Relaxed structures from a DFT study of gaseous Rh(O2CH)2; name: bis(formato)rhodium

They can include metastable forms and fragments. An ion may have rearranged or come apart. Learned potentials proposed many of the starting structures.

The neutral form of Rh(O2CH)2 (2 C, 2 H, 4 O and 1 Rh atoms, doublet), relaxed in ωB97X-D3(BJ):
9
pbc="F F F"
Rh 0 0 0
O 1.366 -0.206 -1.552
C 1.316 -1.461 -1.411
O 0.56 -1.933 -0.516
H 1.913 -2.122 -2.05
O -0.56 1.933 0.516
C -1.316 1.461 1.411
O -1.368 0.206 1.55
H -1.911 2.122 2.051

The cation of Rh(O2CH)2 (2 C, 2 H, 4 O and 1 Rh atoms, charge +1, singlet), relaxed in ωB97X-D3(BJ):
9
pbc="F F F"
Rh -0.776 -0.349 -0.448
O 0.486 -0.496 -2.033
C 1.352 -0.977 -1.258
O 0.967 -1.077 -0.03
H 2.349 -1.301 -1.565
O -0.364 1.35 0.379
C -1.111 1.085 1.397
O -1.673 -0.039 1.346
H -1.23 1.803 2.212

The anion of Rh(O2CH)2 (2 C, 2 H, 4 O and 1 Rh atoms, charge -1, singlet), relaxed in ωB97X-D3(BJ):
9
pbc="F F F"
Rh 0 0 0
O 1.414 -0.269 -1.636
C 1.335 -1.51 -1.458
O 0.605 -2.014 -0.569
H 1.93 -2.183 -2.107
O -0.607 2.014 0.567
C -1.336 1.51 1.458
O -1.411 0.27 1.639
H -1.931 2.183 2.106
